Relaxed point defects in BiInTe3 (P21/m)

Each is one defect in a periodic cell, named by the atoms that it adds and removes. Nearby atoms may have rearranged, and its site needn't be the most stable one. Unless it was free, the lattice is the bulk crystal's, which may come from another functional.

Mg in place of one Bi atom (Bi9In10MgTe30, charge +1), loosely relaxed in r2SCAN+rVV10:
50
Lattice="-8.1333 8.5592 -0.211 -0.2122 4.2796 11.2129 8.1333 12.8389 0.211" pbc="T T T"
Te -2.379 5.587 0.173
Te -2.292 13.921 0.242
Te -2.469 9.776 0.338
Te 5.975 9.808 0.271
Te 5.877 14.101 0.253
In -3.614 16.219 1.217
In -3.996 7.593 1.336
In -4.001 11.935 1.37
In 4.45 11.933 1.411
In 4.328 16.185 1.384
Te -0.004 7.483 3.535
Te -0.212 11.907 3.606
Te -0.067 16.327 3.737
Te -0.36 19.808 3.685
Te 7.925 14.108 3.823
Te -3.917 16.41 3.929
Te -4.31 7.707 4.043
Te -4.534 11.85 4.068
Te 3.947 11.966 4.097
Te 4.065 16.17 4.098
Bi 1.658 9.776 4.817
Bi 1.717 13.992 4.887
Bi 2.144 5.776 5.138
Mg -6.162 9.632 5.199
Bi 1.974 18.196 5.194
Bi -1.597 7.283 6.123
Bi -1.732 11.688 6.258
Bi 6.496 15.475 6.316
Bi -1.627 16 6.364
Bi -1.701 20.053 6.449
Te -4.017 9.47 7.116
Te 4.039 13.69 7.192
Te -3.993 13.891 7.235
Te 0.064 5.054 7.29
Te 3.985 9.5 7.263
Te 4.283 17.881 7.271
Te 0.038 9.541 7.449
Te 0.066 13.779 7.558
Te 0.106 22.192 7.671
Te 0.038 18.045 7.797
In -4.914 9.84 9.648
In -4.98 14.094 9.774
In 3.395 14.112 9.82
In 3.32 18.352 9.774
In 3.323 9.777 9.893
Te -6.502 11.912 10.774
Te 1.771 20.452 10.916
Te 1.658 7.719 10.986
Te 1.916 11.978 11.021
Te 1.862 16.202 10.957

Mg in place of one Bi atom (Bi9In10MgTe30, atomic moments summing to 0.6 μB), relaxed in r2SCAN+rVV10:
50
Lattice="-8.1333 8.5592 -0.211 -0.2122 4.2796 11.2129 8.1333 12.8389 0.211" pbc="T T T"
Te -2.194 13.849 0.237
Te -2.111 18.145 0.173
Te -2.124 5.409 0.319
Te -2.193 9.627 0.255
Te 6.06 13.891 0.371
In -3.65 16.043 1.301
In -3.693 7.51 1.424
In -3.717 11.75 1.394
In 4.567 11.752 1.509
In 4.578 16.013 1.542
Te -0.154 3.273 3.488
Te -0.152 20.262 3.45
Te -0.203 7.532 3.666
Te -0.186 11.768 3.694
Te -0.17 15.988 3.662
Te -4.198 16.019 3.964
Te -4.348 7.701 4.072
Te -4.34 11.614 4.05
Te 3.941 11.791 4.158
Te 3.942 16.057 4.182
Mg -6.685 9.634 4.271
Bi 1.543 5.344 4.903
Bi 1.567 18.203 4.89
Bi 1.572 9.627 4.992
Bi 1.586 13.894 5.003
Bi -1.667 20.363 6.071
Bi -1.869 7.51 6.295
Bi -1.871 11.758 6.31
Bi -1.82 16.041 6.271
Bi 6.465 16.028 6.334
Te -4.172 9.609 7.122
Te -4.204 13.909 7.075
Te 0.244 22.459 7.108
Te 4.049 13.892 7.248
Te 3.967 18.139 7.22
Te 3.981 9.639 7.266
Te -0.056 5.356 7.541
Te -0.046 18.215 7.512
Te -0.073 9.638 7.592
Te -0.083 13.908 7.612
In -4.745 13.913 9.745
In -4.638 9.667 9.79
In 3.388 9.617 9.916
In 3.454 13.913 9.896
In 3.467 18.213 9.892
Te -6.227 11.77 10.876
Te 1.921 11.794 11.024
Te 1.982 16.066 11.027
Te 1.875 7.5 11.059
Te 1.996 20.333 11.07

Mg in place of one Bi atom (Bi19In20MgTe60, charge -1), relaxed in r2SCAN+rVV10:
100
Lattice="8.3455 8.5592 -11.0019 -16.2666 0 -0.422 -8.3455 12.8389 11.0019" pbc="T T T"
In -3.527 7.516 -9.793
In 4.738 7.499 -9.696
Te -8.142 7.441 -7.999
Te -8.118 11.826 -8.012
Te -0.033 7.493 -7.539
Te -0.032 11.782 -7.544
Te -4.196 7.684 -7.158
Te -4.177 11.584 -7.169
Te 4.091 7.521 -7.061
Te 4.095 11.761 -7.075
Mg -6.475 9.633 -6.996
Bi -6.372 5.396 -6.633
Bi -6.354 13.868 -6.625
Bi 1.785 5.384 -6.263
Bi 1.788 9.643 -6.302
Bi 1.792 13.897 -6.267
Bi -9.588 7.534 -5.307
Bi -9.579 11.728 -5.329
Bi -1.623 7.524 -4.867
Bi -1.62 11.754 -4.873
Te -12.018 5.402 -4.369
Te -11.965 9.638 -4.417
Te -12.019 13.86 -4.403
Te -7.647 9.637 -4.335
Te -3.915 5.351 -4.193
Te -3.921 13.917 -4.174
Te -3.895 9.635 -4.108
Te -7.911 5.378 -3.951
Te -7.917 13.882 -3.944
Te 0.191 5.369 -3.608
Te 0.225 9.647 -3.628
Te 0.19 13.913 -3.612
In -12.604 9.643 -1.783
In -12.645 13.932 -1.768
In -12.653 1.086 -1.672
In -12.646 5.329 -1.73
In -12.654 18.224 -1.685
In -4.487 1.08 -1.517
In -4.449 5.372 -1.532
In -4.452 13.92 -1.513
In -4.51 18.203 -1.527
In -4.344 9.645 -1.448
Te -14.177 3.227 -0.587
Te -14.113 7.514 -0.638
Te -14.103 11.773 -0.628
Te -14.138 16.053 -0.603
Te -14.178 20.348 -0.578
Te -5.963 3.241 -0.419
Te -5.916 7.523 -0.388
Te -5.915 11.767 -0.374
Te -5.981 16.046 -0.4
Te -5.984 20.345 -0.392
Te -10.275 13.939 -0.061
Te -10.324 5.305 0.031
Te -10.256 9.637 -0.048
Te -10.349 1.082 0.08
Te -2.143 18.197 0.149
Te -10.332 18.255 0.059
Te -2.125 1.083 0.168
Te -2.094 5.359 0.167
Te -2.109 13.936 0.199
Te -2.047 9.65 0.298
In -11.773 7.519 1.073
In -11.748 11.785 1.068
In -11.783 16.042 1.097
In -11.87 3.224 1.196
In -3.601 3.234 1.295
In -3.576 7.482 1.333
In -3.628 16.07 1.307
In -3.586 11.802 1.351
Te -16.475 7.542 3.197
Te -16.492 15.996 3.196
Te -16.469 11.776 3.25
Te -8.308 11.776 3.449
Te -8.329 7.496 3.461
Te -8.329 16.06 3.464
Te -12.361 7.457 3.722
Te -12.347 11.781 3.715
Te -12.365 16.088 3.742
Te -4.229 7.471 3.968
Te -4.211 11.783 3.992
Te -4.235 16.088 3.953
Bi -14.688 9.625 4.495
Bi -14.701 13.928 4.499
Bi -6.548 9.631 4.739
Bi -6.542 13.925 4.738
Bi -18.089 7.47 5.851
Bi -18.077 11.776 5.91
Bi -18.101 16.072 5.86
Bi -9.942 7.48 6.107
Bi -9.948 11.776 6.082
Bi -9.937 16.065 6.115
Te -20.39 9.626 6.668
Te -20.395 13.921 6.675
Te -12.264 9.639 6.825
Te -12.254 13.91 6.834
Te -16.286 9.615 7.144
Te -16.291 13.943 7.154
Te -8.163 9.642 7.377
Te -8.155 13.906 7.378

Mg in place of one Bi atom (Bi9In10MgTe30, charge +1), loosely relaxed in HSE06:
50
Lattice="-8.1333 8.5592 -0.211 -0.2122 4.2796 11.2129 8.1333 12.8389 0.211" pbc="T T T"
Te -2.413 5.594 0.213
Te 5.934 9.816 0.315
Te -2.341 13.929 0.259
Te 5.839 14.1 0.3
Te -2.514 9.791 0.357
In -4.012 7.608 1.355
In 4.486 7.663 1.439
In -4.024 11.946 1.377
In 4.416 11.933 1.435
In 4.313 16.191 1.409
Te 0.015 7.513 3.582
Te -0.172 11.899 3.668
Te -0.376 19.895 3.706
Te 7.945 14.101 3.846
Te -0.056 16.34 3.785
Te -3.929 16.422 3.935
Te -4.312 7.722 4.057
Te -4.527 11.87 4.078
Te 3.936 11.974 4.117
Te 4.037 16.182 4.118
Bi 1.66 9.766 4.839
Bi 1.71 14.005 4.899
Bi 2.168 5.78 5.163
Mg -6.145 9.64 5.224
Bi 1.994 18.219 5.19
Bi -1.584 7.27 6.105
Bi -1.716 11.669 6.255
Bi 6.493 15.433 6.311
Bi -1.611 16.003 6.339
Bi -1.695 20.047 6.439
Te -4.013 9.454 7.112
Te 0.01 5.022 7.23
Te 3.982 9.487 7.234
Te 4.034 13.683 7.169
Te -3.994 13.874 7.22
Te 4.283 17.863 7.259
Te 0.022 9.519 7.408
Te 0.044 13.764 7.514
Te 0.086 22.168 7.654
Te 0.034 18.037 7.753
In -4.881 9.84 9.641
In -4.963 14.092 9.756
In 3.423 14.107 9.799
In 3.342 18.346 9.763
In 3.344 9.776 9.858
Te -6.458 11.905 10.756
Te 1.896 16.194 10.92
Te 1.815 20.45 10.889
Te 1.699 7.718 10.955
Te 1.948 11.969 10.974

Mg in place of one Bi atom (Bi9In10MgTe30, atomic moments summing to 0.6 μB), relaxed in HSE06:
50
Lattice="-8.1333 8.5592 -0.211 -0.2122 4.2796 11.2129 8.1333 12.8389 0.211" pbc="T T T"
Te -2.16 5.412 0.348
Te -2.228 9.633 0.278
Te -2.223 13.85 0.26
Te 5.982 9.591 0.408
Te 6.021 13.9 0.395
In -3.661 16.042 1.316
In -3.709 7.516 1.434
In -3.736 11.753 1.4
In 4.547 11.757 1.52
In 4.557 16.017 1.561
Te -0.138 3.289 3.51
Te -0.133 20.27 3.468
Te -0.177 7.532 3.703
Te -0.161 11.784 3.741
Te -0.157 15.999 3.698
Te -4.202 16.042 3.975
Te -4.352 7.713 4.079
Te -4.342 11.623 4.057
Te 3.941 11.811 4.167
Te 3.94 16.07 4.201
Mg -6.683 9.643 4.311
Bi 1.543 5.346 4.923
Bi 1.559 18.211 4.906
Bi 1.57 9.636 5.008
Bi 1.581 13.906 5.022
Bi -1.655 20.371 6.056
Bi -1.866 7.514 6.283
Bi -1.874 11.742 6.297
Bi -1.822 16.03 6.251
Bi 6.477 16.003 6.314
Te -4.197 9.595 7.092
Te -4.195 13.888 7.066
Te 0.234 22.454 7.113
Te 4.036 13.886 7.226
Te 3.973 18.133 7.208
Te 3.98 9.618 7.255
Te -0.078 5.335 7.498
Te -0.067 18.202 7.468
Te -0.08 9.634 7.556
Te -0.105 13.896 7.572
In -4.724 13.91 9.734
In -4.618 9.662 9.77
In 3.407 9.615 9.908
In 3.468 13.912 9.877
In 3.482 18.206 9.88
Te -6.223 16.053 10.824
Te -6.184 11.762 10.852
Te 1.96 11.794 11.005
Te 2.014 16.059 11.004
Te 2.034 20.331 11.045

Mg in place of one Bi atom (Bi9In10MgTe30, charge -1), relaxed in HSE06:
50
Lattice="-8.1333 8.5592 -0.211 -0.2122 4.2796 11.2129 8.1333 12.8389 0.211" pbc="T T T"
Te -2.175 5.41 0.342
Te -2.237 9.63 0.301
Te -2.22 13.853 0.255
Te 5.989 9.597 0.421
Te 6.014 13.906 0.41
In -3.66 16.04 1.32
In -3.734 7.505 1.437
In -3.74 11.766 1.408
In 4.545 11.758 1.534
In 4.535 16.021 1.567
Te -0.141 20.277 3.508
Te -0.137 3.287 3.554
Te -0.188 7.546 3.709
Te -0.16 11.801 3.739
Te -0.155 16.004 3.71
Te -4.357 11.687 4.048
Te -4.219 16.071 3.967
Te -4.378 7.701 4.069
Te 3.925 11.829 4.167
Te 3.921 16.1 4.196
Mg -6.643 9.655 4.33
Bi 1.562 5.358 4.928
Bi 1.585 18.227 4.912
Bi 1.575 9.648 4.997
Bi 1.612 13.923 5.019
Bi -1.676 20.337 6.091
Bi -1.894 7.482 6.287
Bi -1.88 11.733 6.301
Bi -1.828 16.014 6.27
Bi 6.461 15.998 6.358
Te -4.144 9.576 7.107
Te -4.163 13.866 7.086
Te 0.227 22.431 7.117
Te 4.085 13.845 7.246
Te 4.008 18.098 7.232
Te 4.003 9.582 7.255
Te -0.068 5.339 7.514
Te -0.084 9.612 7.548
Te -0.057 18.181 7.49
Te -0.087 13.882 7.576
In -4.72 13.916 9.737
In -4.63 9.663 9.76
In 3.417 9.618 9.891
In 3.484 13.917 9.875
In 3.485 18.213 9.881
Te -6.199 11.768 10.838
Te -6.221 16.062 10.819
Te 1.969 11.794 10.996
Te 2.02 16.06 11.003
Te 2.018 20.331 11.042
